Relaxed structures: amorphous Si81Ca19 oxynitride with 40% N

A learned potential made each cell by melting and quenching, and DFT then relaxed it at 0 K.

A cell of the glass, with its volume free (Ca8N24O36Si32), relaxed in r2SCAN+rVV10:
100
Lattice="10.6893 0 0 0 10.6893 0 0 0 10.6893" pbc="T T T"
N 4.775 8.504 0.008
O 9.754 7.518 0.157
Si 3.086 8.693 0.284
O 10.554 3.841 0.36
N 7.163 9.468 0.511
Ca 3.064 2.829 0.623
O 3.403 5.179 0.85
Si 6.361 7.962 0.866
O 7.735 2.925 1.143
Si 0.648 7.818 1.12
N 8.732 5.389 1.377
Si 10.323 4.909 1.551
N 0.8 6.17 1.715
N 2.456 8.354 1.84
O 10.571 9.065 1.863
Si 2.373 5.588 1.997
Ca 0.346 0.547 2.057
Si 7.659 4.238 2.172
O 6.283 1.146 2.268
O 8.883 0.711 2.43
Si 7.754 1.825 2.383
N 6.179 5.002 2.388
N 6.434 7.81 2.534
O 4.447 10.055 2.522
O 2.052 4.025 2.57
Ca 8.378 9.202 2.645
N 3.691 1.901 2.962
O 10.229 4.118 2.971
Si 4.966 0.786 3.086
Si 3.121 9.288 3.051
O 3.182 6.043 3.347
Si 6.499 6.389 3.34
N 7.817 3.082 3.581
Ca 4.505 3.991 3.634
Si 0.89 3.695 3.712
O 2.14 10.486 3.656
Si 2.471 1.395 4.029
N 0.925 2.066 4.013
O 7.915 6.274 4.245
O 3.626 8.44 4.336
O 5.338 6.289 4.63
Si 3.81 6.888 4.565
O 5.427 0.694 4.65
O 1.14 4.747 4.94
Si 7.329 3.068 5.227
O 5.719 3.357 5.347
O 0.642 7.506 5.377
O 2.857 1.611 5.632
N 9.39 9.723 5.628
Si 8.145 6.014 5.845
Si 1.294 6.06 5.877
N 3.017 6.411 5.993
O 7.741 4.427 6.113
Si 5.314 0.219 6.184
Ca 0.175 1.338 6.188
N 8.142 1.756 6.182
Si 10.619 8.752 6.222
N 6.642 9.847 6.345
O 1.17 9.907 6.292
O 3.961 10.007 6.348
O 9.683 5.899 6.359
Si 8.186 10.62 6.376
Ca 5.566 5.099 6.814
N 7.34 6.994 6.881
Si 3.361 1.963 7.149
Si 2.574 9.986 7.134
O 4.949 7.642 7.249
Si 6.455 8.328 7.249
N 5.011 1.529 7.325
O 3.072 3.573 7.29
Si 3.446 7.175 7.503
N 1.065 5.618 7.559
Si 10.148 6.235 7.902
N 10.41 7.978 7.877
O 8.648 0.256 7.995
N 2.388 0.807 8.042
Si 8.557 1.957 7.967
N 2.52 8.507 7.981
Si 2.317 4.696 8.247
N 10.04 2.59 8.421
O 3.55 5.816 8.507
O 6.606 9.039 8.711
O 7.196 2.404 8.752
Si 5.64 1.898 8.915
Si 1.051 8.436 8.894
O 9.265 5.719 9.155
O 0.557 10.003 9.179
O 1.735 3.828 9.453
Si 1.714 0.42 9.625
O 4.797 3.071 9.647
Ca 8.852 9.296 9.628
O 5.486 0.53 9.777
Si 0.311 2.919 9.786
Si 5.921 9.694 10.086
N 1.631 7.834 10.333
N 6.996 6.756 10.483
O 2.809 10.284 10.514
N 1.079 1.608 10.586
Si 8.598 6.341 10.624
Ca 5.401 5.134 10.672

A cell of the glass, with its volume free (Ca7N24O35Si32), relaxed in r2SCAN+rVV10:
98
Lattice="10.8313 0 0 0 10.8313 0 0 0 10.8313" pbc="T T T"
Ca 3.679 0.697 0.077
O 5.637 5.786 0.144
N 2.41 9.524 0.125
O 5.063 9.142 0.235
Si 9.29 9.342 0.185
N 1.27 3.437 0.32
Si 9.91 6.218 0.338
Si 3.617 8.334 0.287
Si 6.408 10.024 0.515
Si 6.003 4.388 0.917
O 3.586 7.644 1.748
O 4.736 3.851 1.841
O 7.291 4.714 1.799
N 9.404 9.654 1.81
Si 1 3.044 1.874
O 10.217 2.685 2.034
Ca 0.773 10.005 1.992
O 1.794 1.572 2.126
N 9.704 6.033 2.068
N 6.669 10.416 2.148
O 4.012 0.461 2.46
N 1.079 7.819 2.632
Si 8.384 5.176 2.866
Si 8.263 10.135 2.93
O 1.489 4.103 2.988
Si 0.018 6.693 3.141
Si 2.688 7.596 3.101
Si 5.579 0.39 3.199
Si 2.83 1.195 3.347
O 5.965 2.012 3.292
Si 4.921 3.257 3.347
O 8.625 0.935 3.387
Si 9.427 2.339 3.463
N 8.682 3.809 3.936
N 3.074 6.124 3.956
N 3.535 2.515 4.125
N 5.458 7.595 4.125
O 3.12 8.819 4.127
O 5.305 4.598 4.174
N 7.757 6.1 4.151
N 8.043 9.057 4.222
O 1.81 0.336 4.321
Si 1.729 5.092 4.276
O 10.733 2.121 4.473
Si 4.689 6.097 4.534
N 0.316 5.948 4.59
Si 7.166 7.681 4.582
N 5.301 10.503 4.667
Si 4.607 8.993 4.792
Si 0.48 0.777 5.179
O 10.157 10.448 5.169
Si 8.072 4.794 5.276
O 2.043 4.135 5.614
Si 3.134 2.898 5.746
Ca 9.615 7.849 6.157
O 9.067 5.463 6.323
N 4.898 6.039 6.252
N 7.209 7.684 6.338
N 6.964 3.953 6.366
Ca 6.825 10.16 6.438
O 4.704 8.718 6.479
O 8.28 1.31 6.555
O 2.57 1.642 6.584
O 4.401 3.354 6.57
Si 9.539 0.192 6.687
N 0.207 0.975 6.88
Si 5.419 4.564 6.869
Si 5.674 7.434 6.923
Ca 0.087 4.564 6.957
Si 7.683 2.684 7.371
O 8.975 9.754 7.418
Si 1.466 1.544 7.823
O 10.451 6.589 8.006
O 8.944 3.399 8.08
N 6.405 2.126 8.408
Ca 8.206 5.758 8.421
N 1.163 3.05 8.494
N 5.245 4.798 8.583
O 5.857 7.276 8.571
O 1.056 8.562 8.806
O 1.851 0.377 8.955
Si 5.239 3.214 9.259
Si 0.132 7.323 9.334
Si 5.019 6.243 9.542
N 3.708 2.722 9.712
Si 2.157 3.247 9.817
Si 1.283 9.863 9.759
Si 7.007 1.753 10.049
O 3.701 7.127 9.968
Ca 9.922 3.033 10.131
O 8.5 1.391 10.304
O 9.041 5.098 10.431
N 9.661 7.775 10.412
O 10.643 10.236 10.415
O 0.637 6.201 10.463
O 5.938 0.571 10.555
N 6.308 3.202 10.628
O 7.707 9.495 10.554

A cell of the glass, with its volume free (Ca8N24O36Si32), relaxed in r2SCAN+rVV10:
100
Lattice="10.8036 0 0 0 10.8036 0 0 0 10.8036" pbc="T T T"
Si 7.305 0.739 0.026
Si 8.061 8.559 0.074
O 2.539 5.992 0.307
O 9.592 9.245 0.277
O 7.148 9.953 0.287
O 9.11 4.139 0.534
O 1.353 9.063 0.669
N 5.185 6.144 1.082
O 8.081 1.652 1.223
N 7.964 7.453 1.243
O 6.148 3.613 1.439
Ca 3.134 1.13 1.51
Si 3.558 6.152 1.531
Ca 9.976 0.162 1.686
Si 8.993 2.976 1.753
N 10.586 2.548 1.973
O 0.472 7.14 2.1
Si 1.624 8.3 2.137
O 4.049 10.165 2.118
Si 5.62 4.962 2.233
N 3.196 7.638 2.288
N 3.931 4.855 2.747
Si 7.289 7.354 2.691
Si 4.384 8.763 2.785
O 5.873 8.189 2.862
O 1.065 0.732 3.006
O 1.281 4.991 3.143
O 9.547 5.679 3.186
N 8.412 3.363 3.342
N 6.807 5.668 3.267
Si 0.64 2.314 3.358
O 2.252 2.771 3.357
Si 0.231 6.2 3.4
O 8.666 10.673 3.364
N 1.344 9.064 3.603
Si 2.658 4.323 3.699
Si 8.253 4.988 3.863
O 5.949 0.276 4.052
O 8.063 7.717 4.091
Si 1.641 10.557 4.164
Si 7.56 0.293 4.411
O 4.278 9.046 4.479
O 3.088 0.447 4.56
Si 4.58 10.621 4.84
Si 8.941 2.901 4.92
O 0.477 6.778 4.881
Ca 9.751 8.737 4.915
N 10.68 2.392 5.014
O 2.618 4.483 5.33
Ca 6.138 7.502 5.317
N 7.876 1.69 5.435
O 4.164 6.581 5.454
O 0.613 10.641 5.47
N 8.724 4.553 5.583
Ca 2.408 8.064 5.711
O 7.939 10.094 5.744
Si 0.251 1.207 6.336
Si 3.491 5.488 6.372
O 4.874 10.742 6.386
Ca 0.537 5.17 6.579
Si 8.099 0.626 6.765
Si 8.425 5.549 7.006
N 6.964 6.242 7.124
O 9.619 6.85 7.05
O 2.341 6.288 7.228
O 4.353 4.516 7.298
O 6.171 8.691 7.307
N 9.662 0.952 7.353
N 1.514 1.268 7.493
O 2.313 9.281 7.746
Si 5.641 10.177 7.718
O 6.954 0.398 7.862
Si 6.59 7.406 8.305
O 4.457 2.183 8.393
Si 1.864 10.625 8.487
Si 3.913 3.717 8.644
N 9.198 5.128 8.659
Si 9.495 6.982 8.757
N 2.213 3.781 8.938
Si 1.656 2.224 8.966
N 4.696 10.171 9.041
Si 10.04 0.797 9.052
N 5.206 7.048 9.199
Ca 2.983 7.581 9.178
N 8.083 7.913 9.206
N 0.322 10.27 9.273
Si 4.4 0.919 9.456
O 0.076 2.157 9.537
N 0.123 7.34 9.575
O 8.652 0.723 9.84
N 2.625 0.937 9.786
O 7.362 3.119 9.758
N 4.864 4.232 9.966
Si 8.254 4.469 9.959
O 7.144 5.543 10.309
Si 5.542 5.838 10.264
Si 0.158 8.878 10.288
Ca 0.666 5.032 10.565
N 5.649 1.433 10.672
Si 5.949 3.129 10.657

A cell of the glass, with its volume free (Ca7N24O37Si33), relaxed in r2SCAN+rVV10:
101
Lattice="10.6985 0 0 0 10.6985 0 0 0 10.6985" pbc="T T T"
N 9.545 5.716 0.003
Si 10.47 7.251 0.031
Ca 5.439 6.455 0.235
N 6.142 2.071 0.257
Si 2.699 10.644 0.424
N 1.201 3.85 0.478
O 6.86 8.528 0.523
O 1.767 1.201 0.706
Si 2.516 7.704 0.801
N 4.325 0.356 0.936
N 1.151 6.732 0.911
N 9.568 8.344 0.866
O 8.238 3.621 1.246
O 2.114 9.301 1.161
Si 2.122 2.679 1.304
O 3.74 2.977 1.257
Si 5.005 2.005 1.534
Si 8.89 5.168 1.492
Si 8.112 8.027 1.538
Si 1.026 5.177 1.604
N 3.803 7.327 1.741
N 7.647 6.33 1.917
O 2.399 5.1 2.499
O 5.182 5.354 2.519
N 10.256 5.03 2.591
Ca 10.508 9.6 2.683
Si 3.701 6.034 2.786
O 5.808 2.25 2.921
O 1.77 2.599 2.853
O 8.126 8.969 2.862
O 10.308 1.197 2.983
Ca 3.845 9.387 3.101
Si 6.479 6.164 3.242
Ca 8.593 2.453 3.319
N 5.863 10.34 3.555
O 1.776 10.633 3.608
Si 1.061 1.384 3.67
N 6.019 7.626 3.875
Si 6.869 9.078 3.955
Si 5.817 1.154 4.178
O 6.962 5.016 4.309
Si 10.253 4.935 4.388
O 3.465 6.402 4.374
O 0.275 8.23 4.396
O 9.838 3.464 4.839
O 3.023 3.862 4.884
N 4.373 1.435 5.047
O 7.311 1.387 4.957
N 9.164 6.075 5.136
O 1.465 1.956 5.213
N 0.899 5.699 5.234
Si 2.558 5.346 5.284
O 3.689 9.385 5.291
O 7.749 9.487 5.318
O 9.873 0.492 5.488
Si 10.488 7.137 5.456
Si 8.329 0.244 5.747
Si 3.063 2.373 5.694
Si 7.617 5.581 5.727
Ca 1.2 9.82 5.859
Si 4.089 0.036 6.042
Ca 4.635 7.576 6.133
N 6.797 6.807 6.522
Ca 10.532 2.384 6.718
O 7.392 4.201 6.688
O 3.302 5.681 6.753
O 10.259 8.025 6.816
O 5.517 10.485 6.833
N 2.806 0.675 6.901
O 3.482 3.102 7.134
N 8.09 0.621 7.423
O 2.434 8.474 7.401
Si 6.458 0.642 7.834
Si 3.634 4.512 7.862
Si 7.492 7.208 7.938
O 6.104 2.225 7.971
Si 6.599 3.778 8.045
O 8.669 6.096 8.221
Si 10.001 8.781 8.261
N 10.476 10.389 8.293
O 5.198 4.647 8.39
Si 2.584 1.103 8.488
N 8.303 8.601 8.63
N 1.364 2.191 8.734
O 10.497 4.237 8.706
Si 9.193 0.595 8.777
Si 2.026 8.524 8.903
O 2.533 4.669 9.038
O 6.179 7.552 9.015
Si 9.117 4.949 9.247
O 4.021 1.398 9.263
N 0.431 7.955 9.299
N 6.209 10.448 9.332
Si 1.226 3.681 9.432
N 7.686 3.963 9.387
O 2.411 10.233 9.489
Si 6.949 8.941 9.633
O 3.071 7.787 9.947
N 8.772 1.478 10.071
Si 5.217 0.807 10.204
Si 7.736 2.678 10.583

A cell of the glass, with its volume free (Ca8N24O36Si32), relaxed in r2SCAN+rVV10:
100
Lattice="10.7685 0 0 0 10.7685 0 0 0 10.7685" pbc="T T T"
O 0.69 5.151 0.15
Si 5.973 5.174 0.144
O 4.546 1.893 0.167
Si 6.131 2.15 0.507
Si 1.009 3.611 0.542
N 4.282 7.929 0.733
O 6.088 3.753 0.92
Si 2.515 7.993 1.028
O 2.285 9.624 1.098
O 10.313 3.268 1.221
O 6.964 8.669 1.259
O 6.237 6.207 1.411
Si 0.853 10.445 1.358
O 9.567 8.03 1.468
N 8.556 0.027 1.629
O 2.21 3.324 1.579
Si 5.684 7.768 1.663
O 6.196 1.358 1.968
Si 8.392 9.163 1.976
Ca 3.832 0.242 2.164
N 1.632 7.275 2.25
O 8.135 2.709 2.312
O 1.261 0.945 2.356
Si 7.723 1.065 2.628
Si 9.537 3.46 2.61
Si 0.138 7.94 2.61
O 4.085 4.72 2.717
N 0.13 9.639 2.749
Si 3.005 3.59 2.966
O 9.176 4.946 3.151
O 5.116 8.144 3.176
Ca 6.155 4.284 3.252
O 8.134 8.814 3.534
O 3.812 2.238 3.6
O 10.359 2.652 3.711
Si 1.01 10.736 3.772
Ca 3.333 6.558 3.869
O 1.886 4.224 3.975
O 10.415 7.157 4.009
N 2.537 10.168 4.013
N 5.363 10.692 4.115
N 8.131 1.001 4.306
Si 9.544 5.848 4.492
Si 5.28 9.096 4.568
O 5.442 5.819 4.666
Si 4.662 1.295 4.774
Si 9.675 1.676 4.813
Si 8.021 8.268 5.025
N 0.161 0.607 5.198
O 5.925 2.341 5.223
N 8.15 6.539 5.155
Si 1.452 4.616 5.499
N 6.41 8.27 5.571
Si 2.827 9.986 5.634
Si 7.4 1.704 5.714
N 10.493 4.967 5.65
Si 6.451 6.456 5.744
O 4.036 8.833 5.663
O 2.207 6.036 5.832
N 8.843 2.687 5.967
O 8.887 9.163 6.045
N 3.59 0.858 6.059
N 1.992 3.425 6.544
N 1.567 9.49 6.618
Ca 0.542 7.461 6.714
Si 9.617 3.965 6.818
Si 0.472 10.762 6.888
Si 2.726 1.947 7.026
N 7.297 0.677 7.111
N 6.109 5.798 7.222
Si 8.44 10.088 7.393
Ca 3.864 5.253 7.458
O 8.554 4.866 7.6
N 1.374 1.162 7.814
Ca 5.506 9.178 7.758
O 6.528 3.168 7.901
N 9.941 10.517 7.937
O 10.604 3.51 7.99
Si 7.029 4.763 8.105
N 3.37 2.765 8.429
Si 1.463 3.434 8.371
Si 6.637 1.611 8.469
O 7.679 9.164 8.481
O 5.175 0.809 8.61
O 4.336 7.536 8.561
O 1.839 5.077 8.664
O 10.735 6.995 8.92
Si 3.964 1.548 9.449
Si 1.322 0.914 9.561
O 7.062 5.12 9.723
Si 1.094 6.151 9.696
Ca 9.655 8.834 9.722
O 2.871 0.421 9.845
N 1.124 2.618 9.954
Si 3.937 7.076 10.014
N 7.177 1.738 10.053
O 4.539 5.523 10.22
N 2.265 7.219 10.281
Ca 9.35 1.572 10.621
N 0.287 10.759 10.572

A cell of the glass, with its volume free (Ca8N24O36Si32), relaxed in r2SCAN+rVV10:
100
Lattice="10.7781 0 0 0 10.7781 0 0 0 10.7781" pbc="T T T"
Si 2.821 0.412 0.148
Ca 6.723 7.908 0.229
Si 4.191 2.571 0.261
N 4.087 4.207 0.469
Si 4.522 5.757 0.54
Si 9.331 6.127 0.574
O 2.153 8.138 0.593
Ca 10.678 9.18 0.669
Si 1.057 4.518 0.861
N 1.371 0.229 0.96
Si 6.914 2.312 0.986
O 7.7 0.902 1.193
N 4.11 1.028 1.17
O 8.002 3.487 1.345
N 10.212 4.838 1.34
O 8.862 7.502 1.264
O 1.495 3.064 1.379
O 1.976 5.699 1.539
N 4.97 9.155 1.693
Si 0.983 1.568 1.899
N 5.333 6.361 1.897
Si 1.883 7.281 1.939
N 10.082 1.933 2.151
Si 9.421 3.555 2.206
Si 4.791 10.706 2.25
O 9.476 10.032 2.324
Si 8.859 0.712 2.389
O 6.071 2.499 2.407
O 0.523 7.783 2.5
Si 4.732 7.779 2.613
O 3.109 7.481 3.005
O 1.974 1.535 3.24
Ca 6.626 4.765 3.339
Ca 9.375 8.003 3.437
N 5.21 0.364 3.782
Si 6.321 1.626 3.841
N 9.178 4.093 3.796
N 7.999 1.003 3.885
O 7.612 6.615 4.08
O 1.279 3.998 4.211
O 5.241 7.947 4.178
O 7.563 9.156 4.415
Si 1.945 2.463 4.53
Si 10.51 4.519 4.673
Ca 2.907 5.819 4.661
Si 6.755 7.737 4.801
N 6.191 2.836 5.001
O 0.031 6.119 5.058
Si 8.189 10.55 5.098
O 4.869 5.057 5.376
O 9.783 10.153 5.423
O 0.848 1.704 5.467
N 3.307 2.736 5.52
Ca 5.268 9.918 5.748
Si 4.872 3.483 5.758
Ca 8.159 3.005 6.142
O 10.361 3.855 6.172
N 7.298 0.163 6.414
N 6.48 7.763 6.45
N 1.028 8.342 6.398
Si 0.02 6.917 6.507
O 3.089 6.709 6.625
Si 0.314 2.515 6.748
Si 10.409 9.34 6.704
N 9.414 7.887 6.822
Si 3.221 2.355 7.234
O 8.014 5.576 7.15
Si 7.866 7.238 7.202
Si 2.464 8.022 7.278
O 3.728 9.117 7.329
O 9.796 1.791 7.378
O 3.527 0.769 7.451
N 4.643 3.275 7.604
Ca 5.025 6.101 7.569
O 0.478 5.904 7.678
N 1.64 2.752 7.758
O 7.035 2.15 8.044
O 0.016 10.274 7.98
Si 7.205 0.446 8.058
Si 4.089 10.355 8.404
O 5.703 10.543 8.471
Si 9.891 0.728 8.674
Si 5.941 3.074 8.8
O 7.592 7.149 8.846
O 6.49 4.612 8.858
O 9.361 4.564 8.931
O 2.123 7.824 8.852
Si 7.926 5.433 8.951
N 8.44 0.102 9.127
Si 0.018 5.323 9.118
Si 1.43 2.646 9.462
O 0.126 1.624 9.638
N 1.12 4.3 9.925
N 3.39 9.903 9.872
N 2.898 1.939 10.009
N 4.393 6.975 10.117
Si 3.16 8.156 10.085
O 10.442 6.564 10.164
N 5.85 2.427 10.402
O 7.934 5.64 10.647
